Relaxed point defects in V2Te2O9 (Fdd2)

Each is one defect in a periodic cell, named by the atoms that it adds and removes. Nearby atoms may have rearranged, and its site needn't be the most stable one. Unless it was free, the lattice is the bulk crystal's, which may come from another functional.

N in place of one O atom (NO71Te16V16, charge -1), loosely relaxed in r2SCAN:
104
Lattice="6.8204 0 7.1912 10.2306 0 -3.5956 3.4102 14.123 0" pbc="T T T"
O 11.689 10.14 -3.106
O 11.248 12.862 -2.849
O 10.272 0.018 -2.724
O 13.626 11.429 -2.156
Te 8.986 1.319 -2.148
O 10.241 2.715 -2.135
O 10.086 5.523 -2.115
V 11.533 11.605 -1.856
V 12.267 2.578 -1.804
O 9.937 11.162 -1.369
O 7.067 3.05 -1.262
O 9.569 8.401 -1.183
O 7.549 5.728 -0.981
O 11.99 7.09 -0.999
O 5.144 7.073 -0.91
Te 10.687 5.823 -0.366
O 11.891 9.824 -0.409
O 4.959 1.564 -0.311
O 11.758 1.603 -0.286
O 5.138 4.354 -0.344
O 11.944 4.424 -0.315
Te 3.881 5.746 -0.344
Te 6.408 8.437 -0.322
Te 13.186 8.466 -0.34
O 5.116 9.79 -0.343
O 5.266 12.568 -0.313
O 12.069 12.57 -0.327
V 7.168 4.496 0.005
V 13.964 4.53 0.008
V 9.925 9.518 -0.017
V 3.076 9.649 -0.012
O 8.23 10.111 0.416
O 1.941 4.018 0.533
O 15.098 10.118 0.514
O 8.764 4.005 0.554
O 7.775 12.771 0.733
O 13.655 0.01 0.79
O 2.435 1.347 0.815
O 9.229 1.322 0.776
O 14.631 12.808 0.791
O 10.203 14.098 0.852
N 10.284 8.48 1.348
Te 5.549 1.315 1.449
Te 12.396 1.317 1.448
O 10.184 11.355 1.38
O 17.03 11.42 1.411
Te 11.442 12.734 1.429
O 6.83 2.68 1.467
O 13.65 2.706 1.475
O 6.65 5.455 1.519
O 13.508 5.526 1.526
O 3.601 8.698 1.521
Te 4.689 12.768 1.463
V 8.125 11.48 1.666
V 8.87 2.54 1.785
V 15.69 2.558 1.781
V 15.012 11.571 1.773
O 10.476 3.016 2.328
O 3.628 3.076 2.349
O 6.524 11.049 2.264
O 13.412 11.069 2.31
O 4.138 5.749 2.616
O 10.931 5.693 2.579
O 6.085 8.35 2.618
O 12.927 8.398 2.592
O 8.487 7.005 2.694
O 15.372 7.073 2.732
Te 9.773 8.378 3.187
O 8.46 9.756 3.2
O 8.672 12.516 3.204
O 8.384 1.532 3.289
O 15.202 1.561 3.286
O 8.536 4.31 3.282
O 15.361 4.358 3.276
Te 7.249 5.678 3.285
Te 14.101 5.744 3.292
Te 16.639 8.431 3.29
O 15.344 9.781 3.269
O 15.513 12.547 3.286
V 10.567 4.478 3.588
V 17.39 4.505 3.584
V 6.481 9.597 3.579
V 13.314 9.626 3.586
O 5.338 4.008 4.135
O 12.181 4.006 4.117
O 11.72 10.137 4.112
O 5.834 1.335 4.376
O 12.668 1.338 4.383
O 11.222 12.81 4.388
O 13.673 14.109 4.456
Te 9.002 1.3 5.043
O 10.257 2.697 5.049
O 13.643 11.417 5.049
Te 8.094 12.776 4.954
O 10.098 5.496 5.09
O 6.964 8.649 5.099
O 13.791 8.629 5.092
Te 14.951 12.757 5.066
V 12.288 2.564 5.375
V 11.607 11.578 5.374
O 7.055 3.051 5.923
O 10.005 11.065 5.897
O 7.543 5.713 6.165
O 9.529 8.373 6.25

Zr in place of one V atom (O72Te16V15Zr, charge -1), loosely relaxed in r2SCAN:
104
Lattice="6.8204 0 7.1912 10.2306 0 -3.5956 3.4102 14.123 0" pbc="T T T"
O 11.676 10.221 -2.996
O 10.32 0.041 -2.837
O 11.249 12.922 -2.64
O 10.301 2.768 -2.346
Te 9.037 1.369 -2.225
O 10.259 5.685 -2.075
O 13.702 8.661 -2.056
O 13.638 11.478 -2.089
V 11.602 11.639 -1.71
O 7.139 2.9 -1.46
O 7.491 5.562 -1.367
O 10.005 11.154 -1.17
O 9.505 8.49 -1.005
O 5.068 7.024 -0.837
O 11.979 7.104 -0.718
O 5.064 1.452 -0.48
O 11.803 1.578 -0.511
O 5.192 4.228 -0.362
O 12.005 4.351 -0.359
Te 10.718 5.72 -0.276
Te 6.31 8.359 -0.301
O 5.045 9.744 -0.304
Te 3.884 5.559 -0.245
Te 13.219 8.475 -0.248
O 11.901 9.804 -0.22
O 5.356 12.503 -0.249
O 12.161 12.536 -0.179
V 7.18 4.549 -0.074
V 13.97 4.525 0.031
V 3.02 9.668 0.042
V 9.875 9.658 0.06
O 2.118 4.016 0.345
O 8.859 3.97 0.353
O 15.047 10.2 0.501
O 2.574 1.353 0.649
O 8.276 10.188 0.574
O 9.354 1.322 0.735
O 16.973 14.069 0.777
O 6.89 0.015 0.871
O 7.855 12.885 0.896
O 14.603 12.868 0.902
O 6.902 5.614 1.198
Te 12.296 1.332 1.273
Te 5.61 1.384 1.31
O 13.64 2.646 1.346
O 6.898 2.762 1.278
O 13.532 5.487 1.52
O 16.976 8.567 1.479
O 10.227 11.433 1.541
O 17.002 11.394 1.483
Te 4.698 12.836 1.47
V 15.642 2.385 1.64
V 2.189 2.625 1.586
V 8.934 2.606 1.64
O 10.231 8.585 1.557
Te 11.51 12.804 1.553
V 8.19 11.611 1.841
V 14.973 11.579 1.814
O 3.726 3.076 2.25
O 10.503 3.112 2.246
O 13.373 11.105 2.369
O 6.58 11.154 2.37
O 6.05 8.508 2.525
O 4.193 5.728 2.63
O 12.876 8.416 2.58
O 10.923 5.788 2.663
O 8.432 7.069 3.039
O 15.429 6.879 3.06
O 15.196 1.474 3.211
O 8.376 1.597 3.171
O 8.567 4.346 3.274
O 15.139 4.268 3.343
Te 16.552 8.405 3.307
O 15.245 9.733 3.289
Zr 17.24 4.54 3.446
Te 13.885 5.646 3.416
Te 9.737 8.419 3.368
O 8.453 9.783 3.356
O 8.723 12.512 3.393
O 15.568 12.462 3.358
V 10.552 4.506 3.596
Te 7.239 5.65 3.553
V 13.254 9.612 3.617
V 6.439 9.659 3.596
O 12.238 4.015 4.029
O 5.349 3.932 4.119
O 11.658 10.144 4.148
O 5.755 1.148 4.242
O 12.646 1.275 4.157
O 13.641 14.085 4.33
O 11.238 12.832 4.461
Te 8.995 1.347 4.916
O 10.299 2.69 4.926
O 13.692 8.6 5.106
O 13.619 11.402 5.07
Te 8.009 12.81 5.089
Te 14.875 12.799 5.061
V 12.382 2.481 5.214
O 10.173 5.42 5.152
V 11.591 11.576 5.425
O 7.504 5.695 5.47
O 7.004 2.881 5.733
O 9.986 11.134 5.985
O 9.402 8.481 6.212

Zr in place of one V atom (O72Te16V15Zr, charge +1), loosely relaxed in r2SCAN:
104
Lattice="6.8204 0 7.1912 10.2306 0 -3.5956 3.4102 14.123 0" pbc="T T T"
O 11.633 10.28 -2.988
O 10.394 0.055 -2.793
O 10.327 2.785 -2.48
O 11.287 13.001 -2.521
Te 9.064 1.353 -2.437
O 13.626 8.683 -2.06
O 10.216 5.646 -2.004
O 13.615 11.461 -2.045
V 11.61 11.663 -1.65
O 7.123 3.191 -1.323
O 9.484 8.516 -1.052
O 9.995 11.168 -1.142
O 4.976 7.039 -0.97
O 7.411 5.846 -0.849
O 11.927 7.149 -0.708
O 11.956 1.594 -0.65
O 5.246 1.409 -0.531
O 5.117 4.286 -0.319
O 11.998 4.435 -0.268
Te 3.788 5.607 -0.322
Te 6.22 8.332 -0.332
O 4.969 9.731 -0.331
Te 10.675 5.813 -0.22
Te 13.2 8.505 -0.241
O 11.849 9.794 -0.169
O 5.37 12.447 -0.163
V 13.896 4.603 -0.112
O 12.203 12.459 -0.08
V 7.121 4.503 0.028
V 2.958 9.673 0.039
V 9.84 9.624 0.079
O 2.021 4.142 0.284
O 2.651 1.501 0.435
O 9.402 1.489 0.438
O 8.756 4.127 0.544
O 8.235 10.179 0.554
O 15 10.27 0.563
O 17.159 14.116 0.689
O 10.338 14.046 0.943
O 7.873 12.866 0.986
Te 12.507 1.386 1.115
O 13.874 2.736 1.121
O 14.669 12.984 1.09
Te 5.652 1.272 1.315
O 6.957 2.629 1.36
V 2.186 2.695 1.425
O 13.671 5.568 1.473
O 10.087 8.423 1.526
O 16.94 8.614 1.53
O 16.995 11.411 1.52
V 8.992 2.523 1.612
O 10.207 11.307 1.562
Te 11.511 12.657 1.649
Te 4.717 12.767 1.552
O 6.522 5.363 1.682
V 8.17 11.54 1.88
V 14.995 11.625 1.923
O 3.695 3.253 2.132
O 10.558 3.138 2.174
O 6.539 11.134 2.391
O 13.377 11.131 2.437
O 10.839 5.779 2.63
O 4.027 5.867 2.555
O 12.886 8.4 2.576
O 5.87 8.48 2.608
O 15.391 1.39 2.921
O 8.16 6.861 2.932
O 8.71 1.328 3.01
O 15.576 6.819 3.183
O 8.55 4.034 3.3
Te 13.91 5.743 3.323
Te 9.526 8.182 3.311
O 8.342 9.629 3.282
O 15.217 9.716 3.334
O 15.076 4.269 3.386
Zr 17.12 4.65 3.422
Te 7.185 5.266 3.429
Te 16.591 8.47 3.366
O 8.795 12.366 3.449
O 15.633 12.369 3.508
V 10.61 4.448 3.556
V 6.343 9.635 3.632
V 13.221 9.596 3.64
O 5.557 4.129 3.848
O 6.037 1.289 3.965
O 12.272 4.118 4.03
O 12.921 1.469 4.151
O 11.643 10.137 4.171
O 13.818 14.043 4.482
O 11.319 12.846 4.552
Te 9.131 1.264 4.849
O 10.444 2.629 4.865
V 5.57 2.418 5.033
O 10.036 5.343 5.099
O 13.677 8.561 5.11
Te 8.072 12.746 5.121
O 7.191 5.729 5.235
O 13.622 11.321 5.161
Te 14.948 12.639 5.229
V 12.422 2.537 5.253
V 11.596 11.542 5.484
O 7.042 3.043 5.643
O 9.948 11.158 5.991
O 9.302 8.478 6.236

Zr in place of one V atom (O72Te16V15Zr, atomic moments summing to 0.9 μB), loosely relaxed in r2SCAN:
104
Lattice="6.8204 0 7.1912 10.2306 0 -3.5956 3.4102 14.123 0" pbc="T T T"
O 11.659 10.269 -2.985
O 10.382 0.029 -2.824
O 11.298 12.976 -2.555
Te 9.061 1.331 -2.388
O 10.327 2.753 -2.444
O 10.224 5.658 -2.061
O 13.645 8.653 -2.076
O 13.644 11.456 -2.044
V 11.621 11.65 -1.664
O 7.124 3.085 -1.368
O 10.005 11.182 -1.145
O 7.45 5.736 -1.04
O 9.467 8.528 -1.035
O 5.007 7.018 -0.878
O 11.934 7.12 -0.732
O 11.903 1.565 -0.594
O 5.178 1.397 -0.542
O 11.994 4.374 -0.362
O 5.148 4.228 -0.341
Te 3.826 5.548 -0.263
Te 10.694 5.743 -0.268
Te 6.257 8.331 -0.329
Te 13.191 8.474 -0.263
O 5.001 9.724 -0.324
O 11.866 9.792 -0.21
O 5.395 12.45 -0.172
O 12.208 12.478 -0.105
V 7.158 4.508 0.001
V 13.952 4.56 -0.039
V 2.979 9.669 0.035
V 9.848 9.655 0.067
O 2.069 4.082 0.295
O 8.814 4.053 0.439
O 2.638 1.437 0.537
O 15.014 10.254 0.536
O 9.391 1.405 0.583
O 8.256 10.216 0.574
O 17.081 14.088 0.759
O 10.337 14.085 0.903
O 7.886 12.907 0.981
O 14.653 12.942 1.042
Te 12.408 1.352 1.19
O 13.76 2.681 1.22
Te 5.631 1.305 1.287
O 6.934 2.668 1.322
V 2.195 2.661 1.505
O 6.683 5.442 1.5
O 13.524 5.497 1.511
O 10.156 8.523 1.534
O 16.933 8.575 1.474
O 16.999 11.386 1.52
Te 4.727 12.783 1.539
V 8.959 2.555 1.638
O 10.228 11.374 1.576
Te 11.526 12.728 1.62
V 8.19 11.589 1.886
V 14.987 11.599 1.895
O 10.523 3.136 2.213
O 3.718 3.188 2.175
O 13.369 11.133 2.419
O 6.556 11.174 2.393
O 5.944 8.53 2.533
O 4.12 5.832 2.638
O 12.844 8.427 2.553
O 10.857 5.803 2.663
O 8.301 7 2.949
O 15.329 1.393 3.002
O 8.563 1.448 3.106
O 15.483 6.839 3.065
O 8.54 4.215 3.262
Te 9.633 8.328 3.332
Te 16.552 8.408 3.309
O 8.386 9.725 3.315
O 15.21 9.703 3.29
O 15.098 4.257 3.364
Zr 17.175 4.576 3.415
Te 7.196 5.491 3.441
Te 13.868 5.669 3.355
O 8.776 12.432 3.456
O 15.629 12.383 3.469
V 10.56 4.488 3.579
V 13.217 9.6 3.62
V 6.374 9.659 3.607
O 5.904 1.242 4.015
O 5.431 4.045 3.985
O 12.253 4.084 4.013
O 12.834 1.408 4.129
O 11.641 10.154 4.164
O 13.774 14.06 4.409
O 11.311 12.856 4.546
Te 9.097 1.289 4.899
O 10.39 2.656 4.893
V 5.502 2.4 5.074
O 10.1 5.372 5.142
O 13.655 8.555 5.083
O 13.629 11.344 5.135
Te 8.042 12.76 5.135
V 12.413 2.522 5.225
Te 14.928 12.694 5.173
O 7.396 5.695 5.372
V 11.609 11.558 5.478
O 7.028 2.958 5.647
O 9.975 11.161 6.004
O 9.33 8.503 6.197

Sn in place of one Te atom (O72SnTe15V16, charge -2), loosely relaxed in r2SCAN:
104
Lattice="6.8204 0 7.1912 10.2306 0 -3.5956 3.4102 14.123 0" pbc="T T T"
O 11.689 10.116 -3.07
O 10.227 0.032 -2.804
O 11.231 12.792 -2.833
O 10.127 5.575 -2.32
Te 9 1.42 -2.217
O 10.281 2.787 -2.237
O 13.627 11.451 -2.148
V 12.374 2.633 -1.927
V 11.578 11.575 -1.817
O 7.021 3.033 -1.26
O 9.97 11.122 -1.281
O 9.502 8.451 -1.05
O 7.553 5.695 -0.96
O 11.952 7.128 -0.966
O 5.094 7.04 -0.855
O 12.142 4.249 -0.466
O 11.823 1.549 -0.432
Te 13.143 8.39 -0.393
O 5.101 9.784 -0.361
O 4.948 1.541 -0.278
O 5.102 4.34 -0.284
Te 3.804 5.685 -0.256
Te 6.352 8.385 -0.332
O 11.891 9.819 -0.337
O 5.286 12.569 -0.305
O 12.085 12.587 -0.323
Sn 10.571 5.711 -0.245
V 13.894 4.482 -0.106
V 7.119 4.478 0.031
V 3.065 9.64 -0.027
V 9.894 9.638 -0.019
O 2.025 4.033 0.417
O 8.285 10.148 0.526
O 8.702 3.92 0.55
O 15.152 10.161 0.569
O 2.404 1.352 0.682
O 9.28 1.285 0.844
O 7.81 12.815 0.812
O 14.627 12.817 0.827
O 17.034 14.119 0.811
O 6.813 0.006 0.873
Te 12.374 1.373 1.349
O 13.674 2.715 1.353
O 13.528 5.486 1.449
Te 4.651 12.837 1.435
Te 11.484 12.817 1.439
Te 5.508 1.334 1.504
O 6.806 2.669 1.506
O 6.68 5.467 1.53
O 10.32 8.593 1.473
O 3.582 8.679 1.453
O 10.224 11.423 1.456
O 17.07 11.458 1.494
V 15.761 2.574 1.655
V 8.869 2.528 1.81
V 8.189 11.574 1.789
V 15.025 11.589 1.811
O 3.804 2.964 2.168
O 10.455 3.084 2.33
O 6.593 11.103 2.35
O 13.434 11.072 2.357
O 4.143 5.708 2.525
O 15.327 7.064 2.642
O 6.089 8.435 2.599
O 12.918 8.402 2.577
O 10.955 5.776 2.713
O 8.461 7.042 2.782
O 15.187 1.604 3.23
O 15.392 4.313 3.165
Te 14.111 5.68 3.21
O 8.375 1.553 3.321
O 8.521 4.338 3.312
Te 7.193 5.652 3.332
Te 9.762 8.357 3.251
Te 16.613 8.357 3.271
O 15.35 9.74 3.302
O 8.515 9.762 3.269
O 8.712 12.555 3.302
O 15.509 12.561 3.33
V 10.556 4.504 3.64
V 17.384 4.58 3.557
V 6.499 9.64 3.603
V 13.31 9.61 3.585
O 5.392 3.948 4.028
O 12.155 3.974 4.147
O 11.712 10.118 4.127
O 5.837 1.254 4.329
O 12.641 1.282 4.419
O 11.248 12.785 4.375
O 13.619 14.116 4.502
Te 8.096 12.845 5.046
Te 8.927 1.341 5.097
O 10.228 2.688 5.084
O 6.972 8.637 5.11
O 13.762 8.585 5.088
O 13.642 11.406 5.083
Te 14.892 12.806 5.084
O 10.076 5.467 5.16
V 12.255 2.514 5.404
V 11.606 11.561 5.376
O 7.116 2.98 5.829
O 9.993 11.113 5.921
O 7.519 5.695 5.997
O 9.52 8.432 6.141

Sn in place of one Te atom (O72SnTe15V16), loosely relaxed in r2SCAN:
104
Lattice="6.8204 0 7.1912 10.2306 0 -3.5956 3.4102 14.123 0" pbc="T T T"
O 11.601 10.136 -3.062
O 11.251 12.814 -2.706
O 13.697 14.042 -2.724
Te 9.057 1.312 -2.268
O 10.354 2.654 -2.197
O 13.461 8.421 -2.085
O 13.577 11.299 -2.065
O 10.026 5.367 -1.926
V 11.557 11.528 -1.761
O 7.078 3.232 -1.363
O 9.923 11.132 -1.23
O 7.457 5.878 -1
O 9.321 8.477 -0.992
O 5.034 7.081 -0.915
O 12.115 1.278 -0.63
Te 3.759 5.719 -0.459
O 5.102 1.592 -0.422
O 5.106 4.406 -0.433
O 11.598 6.987 -0.429
O 12.104 3.932 -0.252
Te 12.952 8.266 -0.252
Te 6.301 8.396 -0.301
O 11.774 9.728 -0.314
O 4.984 9.72 -0.222
O 12.155 12.46 -0.223
V 13.986 4.399 -0.12
V 7.151 4.602 -0.067
O 5.331 12.417 -0.109
Sn 10.676 5.256 -0.009
V 9.767 9.649 0.022
V 2.982 9.558 0.07
O 2.498 1.454 0.395
O 9.359 1.464 0.524
O 1.964 4.097 0.535
O 8.898 4.228 0.452
O 8.186 10.225 0.577
O 15.057 10.212 0.606
O 6.93 0.034 0.799
O 17.208 14.067 0.916
O 7.842 12.942 1.005
O 14.677 12.899 0.982
Te 12.54 1.331 1.201
O 6.964 2.749 1.31
O 13.866 2.654 1.259
Te 5.656 1.37 1.363
O 13.512 5.424 1.421
O 6.645 5.473 1.5
O 17.119 8.635 1.506
O 10.227 8.66 1.53
O 10.177 11.436 1.495
Te 11.497 12.756 1.496
V 2.19 2.54 1.577
O 17.033 11.406 1.598
Te 4.634 12.67 1.605
V 8.909 2.533 1.656
V 8.166 11.62 1.898
V 15.002 11.607 1.915
O 3.822 3.009 2.082
O 10.78 5.587 2.118
O 10.493 3.063 2.215
O 6.538 11.165 2.42
O 13.362 11.152 2.405
O 3.957 5.668 2.475
O 15.255 7.109 2.582
O 5.961 8.483 2.583
O 12.794 8.462 2.608
O 8.453 7.03 2.719
O 17.717 5.933 2.814
O 8.583 1.436 3.07
O 15.371 1.531 3.131
O 8.516 4.272 3.206
O 15.389 4.377 3.221
Te 14.079 5.711 3.167
Te 7.218 5.635 3.291
Te 9.668 8.411 3.289
Te 16.522 8.393 3.264
O 8.395 9.771 3.294
O 15.24 9.769 3.291
V 10.554 4.494 3.416
O 8.768 12.437 3.454
O 15.514 12.52 3.467
V 6.379 9.658 3.623
V 13.208 9.667 3.619
V 17.34 4.638 3.748
O 5.448 4.047 3.961
O 12.157 4.112 3.958
O 11.627 10.204 4.18
O 6.13 1.418 4.253
O 12.743 1.48 4.253
O 10.292 0.048 4.613
O 11.23 12.908 4.621
Te 8.992 1.399 4.949
O 10.296 2.78 4.901
O 10.109 5.563 4.88
O 13.661 8.653 5.116
O 13.588 11.415 5.153
Te 8.151 12.7 5.207
Te 14.891 12.749 5.212
V 5.643 2.599 5.263
V 12.314 2.64 5.288
V 11.563 11.59 5.508
O 7.14 3.213 5.877
O 9.951 11.108 6.017
O 9.434 8.433 6.151

Sn in place of one Te atom (O72SnTe15V16, charge -1, atomic moments summing to 0.9 μB), loosely relaxed in r2SCAN:
104
Lattice="6.8204 0 7.1912 10.2306 0 -3.5956 3.4102 14.123 0" pbc="T T T"
O 11.616 10.167 -3.054
O 11.274 12.838 -2.679
O 13.698 14.053 -2.724
Te 9.036 1.319 -2.287
O 10.346 2.652 -2.216
O 13.453 8.425 -2.108
O 13.599 11.311 -2.053
O 10.073 5.354 -1.873
V 11.574 11.542 -1.746
O 7.092 3.22 -1.39
O 9.938 11.155 -1.217
O 7.448 5.898 -0.982
O 9.33 8.509 -1.032
O 5.014 7.105 -0.921
O 12.079 1.322 -0.586
O 5.113 4.414 -0.458
Te 3.737 5.714 -0.509
O 11.624 6.982 -0.451
O 5.095 1.595 -0.449
O 12.136 3.983 -0.294
Te 12.961 8.253 -0.267
Te 6.293 8.388 -0.319
O 11.777 9.723 -0.315
O 4.989 9.731 -0.23
O 12.182 12.457 -0.203
V 13.969 4.414 -0.127
V 7.104 4.613 -0.064
O 5.349 12.43 -0.107
V 9.778 9.651 0.017
Sn 10.687 5.269 0.081
V 2.987 9.578 0.06
O 2.498 1.422 0.445
O 8.866 4.193 0.399
O 9.336 1.403 0.454
O 1.97 4.078 0.522
O 8.202 10.239 0.577
O 15.079 10.233 0.621
O 6.911 0.01 0.785
O 17.233 14.073 0.849
O 7.85 12.934 1.02
O 14.723 12.914 1.001
Te 12.547 1.309 1.232
O 13.873 2.646 1.247
Te 5.65 1.378 1.326
O 6.965 2.738 1.281
O 13.547 5.41 1.439
O 6.632 5.448 1.521
O 10.195 8.624 1.501
O 17.088 8.602 1.502
O 10.202 11.423 1.501
Te 11.498 12.769 1.506
V 2.195 2.544 1.587
V 8.939 2.517 1.563
O 17.067 11.408 1.609
Te 4.644 12.693 1.602
V 8.18 11.606 1.902
V 15.035 11.615 1.932
O 3.835 3.011 2.076
O 10.521 3.071 2.058
O 10.746 5.655 2.091
O 6.555 11.168 2.438
O 13.391 11.182 2.426
O 3.982 5.692 2.495
O 5.936 8.499 2.573
O 12.796 8.512 2.567
O 8.392 7.023 2.719
O 15.223 7.098 2.656
O 17.697 5.93 2.853
O 8.632 1.428 3.029
O 15.378 1.517 3.102
O 8.52 4.222 3.192
Te 14.039 5.674 3.216
O 15.381 4.366 3.265
Te 7.219 5.566 3.309
Te 9.656 8.343 3.268
Te 16.514 8.373 3.269
O 8.398 9.728 3.295
O 15.249 9.767 3.3
V 10.544 4.419 3.392
O 8.812 12.405 3.462
O 15.561 12.509 3.489
V 6.388 9.647 3.625
V 13.222 9.68 3.612
V 17.329 4.633 3.796
O 5.465 4.027 3.939
O 12.195 4.058 3.903
O 6.159 1.403 4.229
O 12.781 1.433 4.247
O 11.648 10.223 4.189
O 10.308 0.031 4.572
O 11.261 12.914 4.618
Te 9.017 1.394 4.887
O 10.321 2.767 4.889
O 10.106 5.615 4.873
O 13.655 8.64 5.098
V 5.668 2.594 5.229
V 12.351 2.636 5.239
O 13.615 11.417 5.172
Te 8.174 12.715 5.195
Te 14.908 12.764 5.221
V 11.581 11.596 5.512
O 7.139 3.213 5.865
O 9.961 11.14 6.024
O 9.422 8.479 6.124

Cr in place of one V atom (CrO72Te16V15, charge +1), loosely relaxed in r2SCAN:
104
Lattice="6.8204 0 7.1912 10.2306 0 -3.5956 3.4102 14.123 0" pbc="T T T"
O 11.686 10.097 -3.105
O 11.215 12.785 -2.816
O 13.639 14.118 -2.696
O 13.606 11.391 -2.156
Te 8.96 1.313 -2.094
O 10.232 2.694 -2.058
O 10.043 5.427 -2.139
V 11.584 11.551 -1.828
V 12.232 2.521 -1.716
O 7.08 3.049 -1.318
O 9.972 11.06 -1.307
O 7.578 5.727 -1.063
O 5.168 7.08 -1.016
O 9.508 8.373 -1.011
O 11.917 7.033 -0.941
O 5.162 4.367 -0.411
Te 3.92 5.769 -0.423
Te 6.403 8.433 -0.353
Te 13.174 8.392 -0.352
O 11.901 9.762 -0.373
O 11.821 1.51 -0.253
O 4.966 1.583 -0.336
O 11.93 4.354 -0.341
Te 10.654 5.712 -0.346
O 5.098 9.774 -0.347
O 12.078 12.541 -0.32
O 5.241 12.558 -0.316
V 7.196 4.501 -0.073
V 14.004 4.516 -0.008
V 3.067 9.601 -0.024
V 9.873 9.616 -0.033
O 8.799 4.024 0.485
O 8.263 10.1 0.498
O 15.093 10.094 0.508
O 1.858 4.048 0.575
O 9.248 1.338 0.743
O 6.82 0.001 0.829
O 2.388 1.372 0.805
O 7.79 12.79 0.785
O 14.637 12.786 0.775
O 13.687 0 0.933
Te 5.585 1.35 1.416
O 6.862 2.723 1.411
O 6.676 5.508 1.429
O 10.191 11.409 1.431
O 17.024 11.392 1.448
Te 11.474 12.77 1.439
Te 12.409 1.297 1.526
O 13.663 2.695 1.5
O 13.503 5.495 1.504
O 3.555 8.612 1.488
O 10.399 8.645 1.478
Te 4.659 12.755 1.457
V 8.881 2.558 1.749
V 15.646 2.583 1.84
V 8.165 11.56 1.775
V 14.994 11.554 1.769
O 10.488 3.033 2.292
O 3.612 3.079 2.333
O 6.563 11.055 2.304
O 13.382 11.07 2.296
O 10.941 5.702 2.486
O 4.149 5.742 2.599
O 8.551 7.068 2.592
O 6.111 8.366 2.593
O 12.942 8.372 2.597
O 15.404 7.055 2.666
O 8.384 1.557 3.25
O 8.551 4.351 3.205
Te 7.293 5.743 3.179
Te 9.787 8.415 3.232
O 8.502 9.774 3.235
O 15.322 9.796 3.231
O 15.203 1.58 3.332
O 15.392 4.371 3.268
Te 14.112 5.761 3.257
Te 16.618 8.451 3.259
O 8.656 12.552 3.281
O 15.485 12.559 3.276
V 10.579 4.504 3.523
Cr 17.405 4.505 3.606
V 6.469 9.61 3.574
V 13.289 9.627 3.569
O 5.358 4.013 4.144
O 12.178 4.037 4.083
O 11.685 10.102 4.101
O 12.643 1.366 4.339
O 10.241 0.004 4.446
O 11.205 12.791 4.379
O 5.878 1.386 4.452
Te 8.992 1.338 5.011
O 10.248 2.729 5.023
O 10.073 5.526 5.031
O 13.608 11.416 5.036
Te 14.899 12.77 5.044
O 6.987 8.633 5.089
O 13.826 8.669 5.084
Te 8.1 12.731 5.066
V 12.279 2.586 5.348
V 11.583 11.563 5.37
O 9.982 11.045 5.893
O 7.042 3.122 6.028
O 7.526 5.697 6.241
O 9.526 8.353 6.191

Cr in place of one V atom (CrO72Te16V15, charge -1, atomic moments summing to 1.8 μB), loosely relaxed in r2SCAN:
104
Lattice="6.8204 0 7.1912 10.2306 0 -3.5956 3.4102 14.123 0" pbc="T T T"
O 11.689 10.124 -3.054
O 10.241 0.028 -2.783
O 11.211 12.807 -2.797
Te 9.003 1.397 -2.2
O 10.274 2.773 -2.236
O 10.133 5.586 -2.174
O 13.62 11.453 -2.141
V 12.335 2.632 -1.961
V 11.59 11.584 -1.802
O 7.062 3.076 -1.279
O 9.993 11.083 -1.257
O 7.526 5.757 -0.96
O 9.527 8.409 -1.027
O 5.058 7.036 -0.893
O 11.961 7.099 -0.943
O 11.789 1.607 -0.406
O 11.991 4.361 -0.389
Te 10.689 5.737 -0.422
O 5.001 1.546 -0.315
O 5.113 4.337 -0.322
Te 3.79 5.666 -0.298
Te 6.329 8.355 -0.338
Te 13.206 8.421 -0.33
O 5.088 9.761 -0.345
O 11.924 9.787 -0.313
O 5.271 12.555 -0.32
O 12.08 12.569 -0.293
V 7.152 4.515 0.022
V 13.973 4.505 -0.048
V 3.057 9.636 -0.009
V 9.891 9.619 -0.009
O 1.997 3.991 0.424
O 8.753 4 0.531
O 8.286 10.099 0.528
O 15.107 10.11 0.537
O 2.46 1.323 0.718
O 9.265 1.323 0.815
O 7.811 12.768 0.786
O 14.618 12.784 0.795
O 17.027 14.117 0.791
O 10.224 14.112 0.906
Te 12.373 1.372 1.347
O 13.69 2.71 1.361
Te 4.669 12.823 1.431
Te 5.546 1.34 1.468
O 6.841 2.692 1.467
O 6.66 5.46 1.539
O 13.507 5.467 1.494
O 10.357 8.598 1.493
O 3.573 8.669 1.508
O 10.218 11.399 1.469
O 17.031 11.425 1.462
Te 11.486 12.779 1.474
V 15.727 2.544 1.684
V 8.877 2.557 1.796
V 8.178 11.542 1.785
V 15.001 11.564 1.793
O 3.704 3.067 2.241
O 10.476 3.086 2.316
O 6.576 11.066 2.329
O 13.406 11.058 2.333
O 4.117 5.761 2.59
O 10.943 5.777 2.642
O 15.329 7.053 2.643
O 6.089 8.388 2.6
O 12.929 8.38 2.581
O 8.486 7.042 2.716
O 15.209 1.577 3.238
O 15.384 4.317 3.221
Te 14.115 5.691 3.249
O 8.402 1.572 3.305
O 8.54 4.341 3.274
Te 7.235 5.681 3.33
Te 16.617 8.346 3.258
Te 9.765 8.364 3.259
O 15.336 9.731 3.275
O 8.503 9.754 3.257
O 8.682 12.54 3.29
O 15.485 12.557 3.299
Cr 17.334 4.462 3.474
V 10.57 4.517 3.595
V 6.477 9.612 3.589
V 13.316 9.593 3.586
O 5.381 4.006 4.037
O 12.177 4.027 4.123
O 11.71 10.093 4.124
O 5.854 1.268 4.333
O 12.665 1.343 4.375
O 11.228 12.757 4.361
O 10.215 0.001 4.505
Te 8.058 12.812 5.031
Te 8.957 1.373 5.086
O 10.264 2.713 5.063
O 10.05 5.477 5.116
O 6.971 8.624 5.096
O 13.769 8.581 5.095
O 13.63 11.398 5.06
Te 14.885 12.791 5.063
V 12.291 2.562 5.377
V 11.593 11.54 5.369
O 7.109 3.05 5.783
O 9.983 11.078 5.916
O 7.475 5.74 6.095
O 9.496 8.406 6.198
